Relaxed structures: I41/amd Sn(101) on P4/mbm Nb3B2(110)

3 cells of Sn(101) on 2 of Nb3B2(110), with [10-1] along [001]; the film is strained by +0.1% and −1.1% in the plane and +0.8% along its normal. The learned potential PET-MAD placed the film on the substrate, for up to three pairs of terminations. DFT then relaxed up to 6 Å on each side of the interface, with the rest of the substrate held and the rest of the film rigid, and the same atoms of each slab alone.

The interface (B24Nb36Sn30), relaxed in r2SCAN+rVV10:
90
Lattice="-6.578 0 0 -3.289 -8.761 0 0 0 40.32" pbc="T T F"
B -6.575 -6.569 7.301
B -3.286 -6.569 7.301
Nb -8.219 -8.078 7.927
Nb -4.93 -8.078 7.927
Nb -8.221 -5.064 7.926
Nb -4.932 -5.064 7.926
B -6.577 -3.064 8.143
B -3.288 -3.064 8.143
B -6.577 -1.311 8.143
B -3.288 -1.311 8.143
B -6.578 -6.571 9.001
B -3.289 -6.571 9.001
Nb -4.932 -2.191 9.527
Nb -1.643 -2.191 9.527
Nb -6.576 -8.742 10.144
Nb -3.288 -8.742 10.144
Nb -6.577 -4.399 10.145
Nb -3.288 -4.399 10.145
Nb -8.222 -6.57 10.784
Nb -4.933 -6.57 10.784
B -6.578 -2.19 11.445
B -3.289 -2.19 11.445
B -6.578 -7.496 12.354
B -3.289 -7.496 12.354
B -6.578 -5.646 12.354
B -3.289 -5.646 12.354
Nb -4.934 -3.755 12.354
Nb -1.645 -3.755 12.354
Nb -4.933 -0.625 12.354
Nb -1.645 -0.625 12.354
B -6.578 -2.19 13.279
B -3.289 -2.19 13.279
Nb -8.223 -6.571 13.919
Nb -4.934 -6.571 13.919
Nb -6.577 -0.002 14.548
Nb -3.287 -0.002 14.547
Nb -6.577 -4.379 14.551
Nb -3.288 -4.379 14.551
Nb -4.931 -2.191 15.146
Nb -1.644 -2.19 15.144
B -6.575 -6.566 15.829
B -3.287 -6.567 15.83
Nb -8.219 -8.133 16.737
Nb -4.93 -8.132 16.735
Nb -4.931 -5.005 16.749
B -6.576 -3.147 16.738
B -3.289 -3.146 16.74
B -6.575 -1.239 16.732
B -3.287 -1.238 16.731
Nb -8.222 -5.006 16.751
B -6.574 -6.566 17.677
B -3.285 -6.567 17.678
Nb -4.932 -2.193 18.127
Nb -1.644 -2.19 18.123
Nb -6.575 -0.054 19.023
Nb -3.292 -0.052 19.028
Nb -6.58 -4.32 19.067
Nb -3.281 -4.324 19.073
Nb -8.216 -6.569 19.405
Nb -4.928 -6.571 19.395
Sn -1.656 -1.647 21.003
Sn -4.935 -1.575 21.05
Sn -4.952 -4.544 21.521
Sn -8.196 -4.607 21.584
Sn -6.561 -7.493 21.698
Sn -3.332 -7.502 21.651
Sn -1.734 -1.554 24.016
Sn -5.317 -1.657 24.173
Sn -8.927 -7.473 24.334
Sn -5.129 -4.632 24.381
Sn -2.2 -4.458 24.475
Sn -5.938 -7.526 24.614
Sn -3.728 -7.45 26.879
Sn -7.017 -4.529 26.879
Sn -3.728 -1.609 26.879
Sn -7.372 -7.45 27.568
Sn -4.083 -4.53 27.568
Sn -0.794 -1.61 27.568
Sn -5.212 -7.452 29.734
Sn -1.923 -4.531 29.734
Sn -5.212 -1.611 29.734
Sn -8.844 -7.45 30.366
Sn -5.555 -4.529 30.366
Sn -2.266 -1.609 30.366
Sn -6.63 -7.454 32.472
Sn -3.341 -4.534 32.472
Sn -6.63 -1.614 32.472
Sn -3.713 -7.452 33.065
Sn -7.002 -4.532 33.065
Sn -3.713 -1.611 33.065

The strained slab of I41/amd Sn(101) alone (Sn30), relaxed in r2SCAN+rVV10:
30
Lattice="-6.578 0 0 -3.289 -8.761 0 0 0 25.6" pbc="T T F"
Sn -7.137 -7.499 7.139
Sn -3.851 -4.579 7.131
Sn -7.137 -1.659 7.137
Sn -4.221 -7.503 7.491
Sn -7.513 -4.583 7.492
Sn -4.221 -1.663 7.491
Sn -8.78 -7.469 9.69
Sn -5.489 -4.549 9.686
Sn -2.202 -1.628 9.689
Sn -5.785 -7.466 10.243
Sn -2.495 -4.546 10.243
Sn -5.784 -1.626 10.243
Sn -3.67 -7.47 12.426
Sn -6.959 -4.55 12.426
Sn -3.67 -1.63 12.426
Sn -7.315 -7.471 13.115
Sn -4.026 -4.551 13.115
Sn -0.737 -1.63 13.115
Sn -5.155 -7.472 15.281
Sn -1.866 -4.552 15.281
Sn -5.155 -1.632 15.281
Sn -8.787 -7.47 15.913
Sn -5.498 -4.55 15.913
Sn -2.209 -1.629 15.913
Sn -6.573 -7.475 18.019
Sn -3.284 -4.555 18.019
Sn -6.573 -1.634 18.019
Sn -3.655 -7.473 18.612
Sn -6.944 -4.552 18.612
Sn -3.655 -1.632 18.612

The interface (B24Nb36Sn30), relaxed in r2SCAN+rVV10:
90
Lattice="-6.578 0 0 -3.289 -8.761 0 0 0 40.32" pbc="T T F"
Nb -6.578 -4.396 7.116
Nb -3.289 -4.396 7.116
Nb -4.934 -2.267 7.749
Nb -1.645 -2.267 7.749
B -6.577 -6.483 8.429
B -3.288 -6.483 8.429
Nb -8.22 -8.031 9.094
Nb -4.931 -8.031 9.094
Nb -8.22 -4.984 9.244
Nb -4.931 -4.984 9.244
B -6.579 -3.127 9.179
B -3.29 -3.127 9.179
B -6.579 -1.293 9.174
B -3.29 -1.293 9.174
B -6.577 -6.593 10.161
B -3.288 -6.593 10.161
Nb -4.933 -2.198 10.742
Nb -1.644 -2.198 10.742
Nb -6.577 -8.757 11.307
Nb -3.288 -8.757 11.307
Nb -6.578 -4.377 11.386
Nb -3.289 -4.377 11.386
Nb -8.223 -6.583 11.991
Nb -4.934 -6.583 11.991
B -6.578 -2.19 12.615
B -3.289 -2.19 12.615
B -6.578 -7.496 13.54
B -3.289 -7.496 13.54
B -6.578 -5.646 13.54
B -3.289 -5.646 13.54
Nb -4.934 -3.755 13.54
Nb -1.645 -3.755 13.54
Nb -4.933 -0.625 13.54
Nb -1.645 -0.625 13.54
B -6.578 -2.177 14.453
B -3.289 -2.177 14.453
Nb -8.221 -6.577 15.111
Nb -4.934 -6.578 15.093
Nb -6.58 -4.37 15.72
Nb -3.285 -4.37 15.721
Nb -9.859 -8.754 15.759
Nb -6.579 -8.752 15.76
Nb -4.93 -2.189 16.325
Nb -1.641 -2.193 16.322
B -6.568 -6.58 16.963
B -3.292 -6.581 16.957
Nb -4.931 -8.119 17.942
Nb -8.223 -4.985 17.941
Nb -4.928 -4.968 17.881
B -6.576 -3.109 17.938
B -3.279 -3.112 17.938
B -6.586 -1.278 17.875
B -3.273 -1.275 17.876
Nb -8.218 -8.09 18.009
B -6.576 -6.491 18.721
B -3.281 -6.498 18.709
Nb -4.921 -2.125 19.297
Nb -1.643 -2.132 19.321
Nb -6.591 -4.366 20.129
Nb -3.264 -4.336 20.144
Sn -4.887 -6.591 20.494
Sn -4.927 -0.015 21.192
Sn -2.067 -0.196 21.905
Sn -8.39 -6.051 22.017
Sn -5.022 -2.963 22.09
Sn -1.521 -3.003 22.096
Sn -6.456 -0.135 23.982
Sn -6.467 -5.875 24.28
Sn -3.331 -3.013 24.426
Sn -3.484 -5.986 24.681
Sn -3.553 -0.027 24.891
Sn -6.852 -2.959 24.991
Sn -7.98 -5.889 27.022
Sn -4.691 -2.969 27.022
Sn -1.402 -0.049 27.022
Sn -5.046 -5.89 27.711
Sn -1.757 -2.97 27.711
Sn -5.046 -0.049 27.711
Sn -2.886 -5.891 29.877
Sn -6.175 -2.971 29.877
Sn -2.886 -0.051 29.877
Sn -6.519 -5.889 30.509
Sn -3.229 -2.969 30.509
Sn -6.519 -0.048 30.509
Sn -4.304 -5.894 32.614
Sn -7.593 -2.974 32.614
Sn -4.304 -0.053 32.614
Sn -7.965 -5.891 33.208
Sn -4.676 -2.971 33.208
Sn -1.387 -0.051 33.208

The interface (B24Nb36Sn30), relaxed in r2SCAN+rVV10:
90
Lattice="-6.578 0 0 -3.289 -8.761 0 0 0 38.4" pbc="T T F"
Nb -8.22 -6.568 6.531
Nb -4.931 -6.568 6.531
Nb -6.577 -8.729 6.88
Nb -3.288 -8.729 6.88
Nb -6.577 -4.403 6.883
Nb -3.288 -4.403 6.883
Nb -4.934 -2.189 7.693
Nb -1.645 -2.189 7.693
B -6.578 -6.57 8.25
B -3.289 -6.57 8.25
B -6.579 -3.128 9.123
B -3.29 -3.128 9.123
B -6.579 -1.252 9.123
B -3.29 -1.252 9.123
Nb -8.221 -8.131 9.173
Nb -4.932 -8.131 9.173
Nb -8.221 -5.008 9.175
Nb -4.932 -5.008 9.175
B -6.578 -6.571 10.094
B -3.289 -6.571 10.094
Nb -4.934 -2.189 10.717
Nb -1.645 -2.189 10.717
Nb -6.578 -4.377 11.339
Nb -3.289 -4.377 11.339
Nb -6.578 -0.004 11.339
Nb -3.289 -0.004 11.339
Nb -8.223 -6.571 11.957
Nb -4.934 -6.571 11.957
B -6.578 -2.19 12.597
B -3.289 -2.19 12.597
B -6.581 -7.494 13.523
B -3.291 -7.493 13.524
B -6.577 -5.648 13.523
B -3.288 -5.648 13.524
Nb -4.935 -3.755 13.52
Nb -1.647 -3.756 13.518
Nb -4.933 -0.624 13.519
Nb -1.644 -0.625 13.52
B -6.579 -2.19 14.432
B -3.289 -2.191 14.433
Nb -8.224 -6.571 15.088
Nb -4.935 -6.571 15.093
Nb -6.579 -8.75 15.712
Nb -3.293 -8.75 15.712
Nb -6.578 -4.391 15.711
Nb -3.291 -4.393 15.714
Nb -4.935 -2.19 16.34
Nb -1.647 -2.191 16.343
B -6.579 -6.571 16.942
B -3.291 -6.571 16.958
B -6.576 -3.073 17.767
B -3.292 -3.079 17.779
B -6.581 -1.302 17.778
B -3.29 -1.311 17.771
Nb -8.226 -8.138 17.914
Nb -4.934 -8.138 17.931
Nb -8.224 -5.003 17.915
Nb -4.935 -4.999 17.936
B -6.588 -6.573 18.669
B -3.292 -6.57 18.692
Sn -6.591 -3.663 20.102
Sn -3.257 -3.691 20.139
Sn -6.571 -0.685 20.137
Sn -3.311 -0.695 20.105
Sn -8.196 -6.571 20.495
Sn -4.987 -6.553 20.514
Sn -3.4 -6.585 23.121
Sn -6.462 -3.743 23.1
Sn -3.167 -0.658 23.11
Sn -3.546 -3.612 23.268
Sn -6.817 -0.785 23.265
Sn -7.055 -6.574 23.709
Sn -4.903 -6.559 25.733
Sn -1.614 -3.639 25.733
Sn -4.903 -0.718 25.733
Sn -8.548 -6.56 26.422
Sn -5.259 -3.639 26.422
Sn -1.97 -0.719 26.422
Sn -6.388 -6.561 28.588
Sn -3.099 -3.641 28.588
Sn -6.388 -0.72 28.588
Sn -3.442 -6.559 29.221
Sn -6.731 -3.639 29.221
Sn -3.442 -0.718 29.221
Sn -7.806 -6.564 31.326
Sn -4.517 -3.643 31.326
Sn -1.228 -0.723 31.326
Sn -4.888 -6.561 31.919
Sn -1.599 -3.641 31.919
Sn -4.888 -0.721 31.919
